Relaxed point defects in Zn4Ga3Al5O16 (R32)

Each is one defect in a periodic cell, named by the atoms that it adds and removes. Nearby atoms may have rearranged, and its site needn't be the most stable one. Unless it was free, the lattice is the bulk crystal's, which may come from another functional.

One interstitial Au atom (Al20AuGa12O64Zn16, charge +3), loosely relaxed in r2SCAN:
113
Lattice="-5.7705 9.9948 0 -11.541 0 0 0 6.6632 9.468" pbc="T T T"
Ga -8.651 5.006 0.008
Ga -11.539 9.987 0.1
Zn -5.826 6.505 0.241
Zn -2.851 1.642 0.626
Zn -11.523 6.666 0.598
Zn -8.656 1.597 0.657
O -8.606 3.463 1.242
O -13.087 5.693 1.239
O -16.054 10.698 1.244
O -7.024 10.691 1.235
O -2.897 3.485 1.268
O -7.292 5.746 1.311
O -4.276 5.739 1.259
O -9.908 5.794 1.277
O -5.749 8.444 1.272
O -11.55 8.462 1.346
O -10.202 10.759 1.348
O -11.601 3.275 1.361
O -5.756 3.266 1.396
O -14.377 8.403 1.389
O -12.823 10.746 1.38
O -8.501 8.24 1.475
Al -7.243 4.05 2.318
Al -4.29 4.069 2.329
Al -1.458 4.119 2.341
Al -7.176 9.239 2.349
Al -5.778 11.637 2.343
Ga -10.118 4.134 2.361
Al -8.639 6.592 2.416
Ga -14.3 6.686 2.378
Ga -10.056 9.122 2.447
Al -15.779 9.246 2.375
Al -12.952 9.185 2.432
Al -11.52 11.636 2.415
Zn -5.593 6.852 2.474
O -5.799 4.746 3.252
O -2.911 4.94 3.32
O -5.748 9.963 3.325
O -1.34 2.537 3.392
O -11.621 4.828 3.442
O -8.583 4.954 3.359
O -4.138 7.652 3.438
O -11.535 10.021 3.43
O -10.274 2.507 3.454
O -7.042 2.58 3.503
O -4.51 2.598 3.53
O -9.852 7.472 3.539
O -13.041 7.632 3.525
O -8.515 9.76 3.543
O -14.392 9.86 3.47
O -7.207 7.347 3.616
Zn -11.506 6.634 4.201
Zn -8.668 11.642 4.151
Zn -14.429 11.671 4.152
Ga -0.065 3.312 4.7
Au -5.918 6.014 4.716
Al -11.601 13.211 4.739
Ga -8.623 8.265 4.84
Ga -14.404 8.366 4.781
Zn -8.684 4.98 5.345
Zn -2.861 5.081 5.267
Zn -5.777 9.948 5.303
Zn -11.533 9.997 5.374
O -4.775 4.558 5.687
O -5.88 11.797 5.947
O -16.075 14.122 5.945
O -9.99 9.016 6.046
O -4.155 9.147 6.046
O -11.471 11.907 6.018
O -12.866 14.019 6.035
O -7.147 14.1 5.979
O -8.652 6.784 6.134
O -2.85 6.852 6.052
O -7.33 9.03 6.089
O -13.093 9.089 6.076
O -14.355 11.634 6.096
O -8.745 11.736 6.113
O -11.553 6.664 6.151
O -5.871 6.811 6.418
Ga -15.877 12.474 7.014
Al -7.286 12.52 7.018
Al -0.046 5.026 7.06
Al -12.961 7.505 7.142
Al -14.38 10.01 7.11
Ga -8.666 9.977 7.141
Al -12.993 12.494 7.104
Al -10.123 7.456 7.157
Ga -4.283 7.563 7.243
Al -10.135 12.349 7.23
Al -7.298 7.523 7.295
Al -11.619 14.992 7.289
O -5.864 13.365 7.929
O -8.718 13.183 8.144
O -11.491 13.329 8.061
O -10.312 5.881 8.233
O -1.283 5.92 8.238
O -11.537 8.093 8.246
O -8.711 8.272 8.182
O -2.796 8.387 8.154
O -13.089 10.933 8.157
O -4.17 10.882 8.194
O -7.329 11.001 8.204
O -14.399 13.171 8.199
O -7.107 5.892 8.301
O -4.48 5.851 8.288
O -5.837 8.18 8.35
O -10.003 10.886 8.273
Zn -11.591 9.916 8.89
Zn -5.77 10.021 8.905
Zn -14.491 14.988 8.911
Zn -8.615 14.985 8.94
Ga -14.408 11.649 9.44
Al -5.768 16.629 9.456

One interstitial Au atom (Al20AuGa12O64Zn16, charge +1), loosely relaxed in r2SCAN:
113
Lattice="-5.7705 9.9948 0 -11.541 0 0 0 6.6632 9.468" pbc="T T T"
Ga -11.574 9.987 0.076
Zn -5.732 6.741 0.34
Zn -8.656 1.656 0.628
Zn -11.533 6.682 0.586
Zn -2.857 1.655 0.667
O -8.591 3.507 1.25
O -5.759 8.509 1.22
O -16.048 10.745 1.234
O -7.03 10.707 1.246
O -2.908 3.496 1.313
O -13.091 5.694 1.257
O -4.285 5.726 1.284
O -9.912 5.81 1.252
O -7.275 5.78 1.307
O -11.593 8.478 1.337
O -10.257 10.799 1.319
O -11.594 3.295 1.366
O -5.774 3.291 1.409
O -8.626 8.325 1.357
O -14.384 8.425 1.362
O -12.851 10.775 1.368
Ga -14.339 6.67 2.338
Al -15.835 9.25 2.308
Al -7.215 9.185 2.345
Al -7.219 4.076 2.388
Al -4.327 4.084 2.397
Al -1.461 4.134 2.371
Ga -10.102 4.169 2.364
Al -8.689 6.683 2.359
Al -12.984 9.202 2.401
Ga -10.092 9.168 2.416
Al -5.787 11.647 2.352
Al -11.551 11.665 2.43
Zn -5.916 6.488 2.695
O -4.179 7.661 3.216
O -8.587 5.023 3.348
O -5.753 9.987 3.319
O -1.316 2.562 3.412
O -5.779 4.711 3.441
O -11.609 4.853 3.446
O -2.903 4.953 3.362
O -7.383 7.594 3.35
O -11.585 10.032 3.415
O -10.261 2.53 3.452
O -7.051 2.587 3.525
O -4.506 2.576 3.525
O -9.926 7.519 3.5
O -13.086 7.641 3.516
O -8.581 9.833 3.501
O -14.43 9.851 3.469
Zn -11.523 6.661 4.202
Zn -14.419 11.68 4.165
Zn -8.664 11.672 4.152
Ga -0.031 3.341 4.712
Au -5.122 7.089 4.841
Ga -8.602 8.281 4.771
Ga -14.283 8.439 4.826
Al -11.545 13.341 4.771
Zn -8.588 5.011 5.326
Zn -2.937 5.039 5.339
Zn -5.749 9.961 5.301
Zn -11.483 10.048 5.363
O -9.962 9.033 6.023
O -5.833 11.813 5.961
O -11.51 11.878 6.002
O -12.823 14.025 6.019
O -16.023 14.143 5.953
O -10.291 14.094 6.016
O -7.094 14.119 5.996
O -11.525 6.688 6.149
O -8.682 6.807 6.091
O -2.745 6.866 6.096
O -7.299 9.008 6.054
O -13.032 9.122 6.118
O -4.082 9.204 6.091
O -14.339 11.639 6.115
O -8.664 11.728 6.1
O -6.025 6.509 6.4
Ga -15.849 12.489 7.038
Al -7.237 12.529 7.045
Al -11.553 5.04 7.062
Al -10.101 7.479 7.135
Ga -8.643 10.003 7.108
Al -12.953 12.489 7.101
Al -10.095 12.527 7.089
Al -12.91 7.526 7.171
Al -7.287 7.46 7.239
Al -14.347 10.029 7.159
Al -11.585 14.926 7.206
Ga -4.25 7.541 7.304
O -5.818 13.376 7.978
O -11.535 13.308 8.108
O -10.291 5.909 8.228
O -1.252 5.945 8.235
O -8.679 8.28 8.152
O -2.763 8.395 8.185
O -13.086 10.935 8.195
O -4.158 10.877 8.218
O -9.977 10.967 8.204
O -7.302 10.989 8.198
O -14.388 13.165 8.211
O -8.646 13.193 8.155
O -7.109 5.874 8.331
O -4.478 5.863 8.28
O -11.499 8.133 8.256
O -5.821 8.18 8.281
Zn -11.523 9.983 8.883
Zn -5.768 10.018 8.928
Zn -14.483 14.989 8.889
Zn -8.604 15.006 8.88
Ga -8.633 11.697 9.446
Al -11.536 6.663 9.46
Ga -2.884 11.644 9.466

One interstitial Au atom (Al20AuGa12O64Zn16, charge +2, atomic moments summing to 0.9 μB), loosely relaxed in r2SCAN:
113
Lattice="-5.7705 9.9948 0 -11.541 0 0 0 6.6632 9.468" pbc="T T T"
Ga -11.571 9.992 0.096
Zn -5.713 6.761 0.293
Zn -8.653 1.663 0.635
Zn -11.522 6.682 0.588
Zn -2.853 1.657 0.665
O -13.084 5.694 1.243
O -5.748 8.503 1.229
O -16.05 10.747 1.223
O -7.027 10.705 1.246
O -8.58 3.513 1.255
O -2.905 3.499 1.306
O -4.279 5.743 1.283
O -9.9 5.816 1.258
O -7.261 5.786 1.313
O -11.582 8.48 1.347
O -10.244 10.801 1.333
O -11.589 3.298 1.36
O -5.764 3.316 1.434
O -8.587 8.307 1.396
O -14.383 8.423 1.362
O -12.847 10.781 1.379
Al -0.009 1.663 2.343
Ga -14.316 6.673 2.326
Al -15.822 9.265 2.3
Al -7.217 4.087 2.397
Al -4.307 4.087 2.403
Al -1.451 4.138 2.357
Ga -10.097 4.172 2.357
Al -8.671 6.667 2.373
Al -12.971 9.208 2.408
Ga -10.079 9.169 2.429
Al -7.197 9.197 2.357
Al -11.539 11.671 2.442
Zn -5.867 6.489 2.593
O -4.168 7.671 3.243
O -5.74 9.988 3.315
O -10.256 2.535 3.447
O -1.314 2.566 3.403
O -11.603 4.856 3.438
O -8.571 5.028 3.354
O -2.897 4.966 3.354
O -7.305 7.586 3.403
O -11.574 10.034 3.423
O -7.037 2.61 3.534
O -4.5 2.591 3.536
O -5.748 4.759 3.478
O -9.897 7.512 3.511
O -13.074 7.64 3.509
O -8.562 9.825 3.517
O -14.424 9.863 3.46
Zn -11.513 6.655 4.196
Zn -14.413 11.695 4.155
Zn -8.658 11.674 4.153
Ga -0.031 3.345 4.703
Au -5.217 7.083 4.795
Ga -8.617 8.288 4.79
Ga -14.279 8.447 4.791
Al -11.542 13.339 4.785
Zn -8.592 5.009 5.331
Zn -2.936 4.997 5.327
Zn -5.778 9.992 5.292
Zn -11.494 10.046 5.372
O -16.023 14.144 5.943
O -2.855 6.857 6.04
O -9.971 9.034 6.03
O -4.141 9.127 6.048
O -5.838 11.817 5.952
O -11.514 11.878 6.007
O -12.818 14.033 6.03
O -10.301 14.098 6.028
O -7.1 14.115 5.986
O -11.554 6.687 6.144
O -8.676 6.807 6.101
O -7.295 8.998 6.06
O -13.062 9.104 6.104
O -14.353 11.616 6.103
O -8.668 11.724 6.101
O -5.992 6.536 6.428
Al -11.561 5.035 7.047
Ga -15.852 12.486 7.024
Al -7.244 12.527 7.04
Al -10.113 7.482 7.137
Al -14.365 10.015 7.147
Ga -8.651 10.005 7.12
Al -12.959 12.478 7.101
Al -10.097 12.517 7.102
Al -12.937 7.518 7.16
Al -11.585 14.913 7.226
Al -7.302 7.471 7.262
Ga -4.278 7.526 7.346
O -5.822 13.372 7.954
O -11.54 13.296 8.113
O -10.306 5.905 8.221
O -1.274 5.942 8.218
O -11.52 8.128 8.244
O -8.693 8.284 8.161
O -2.783 8.383 8.17
O -13.096 10.92 8.182
O -4.165 10.864 8.2
O -9.98 10.965 8.214
O -7.302 10.989 8.199
O -14.398 13.159 8.203
O -8.646 13.191 8.159
O -4.484 5.849 8.309
O -7.106 5.877 8.327
O -5.838 8.185 8.309
Zn -11.53 9.98 8.878
Zn -5.772 10.029 8.945
Zn -14.488 14.987 8.881
Zn -8.608 14.989 8.907
Ga -8.631 11.697 9.449
Al -11.546 6.667 9.452
Ga -2.878 11.637 9.454
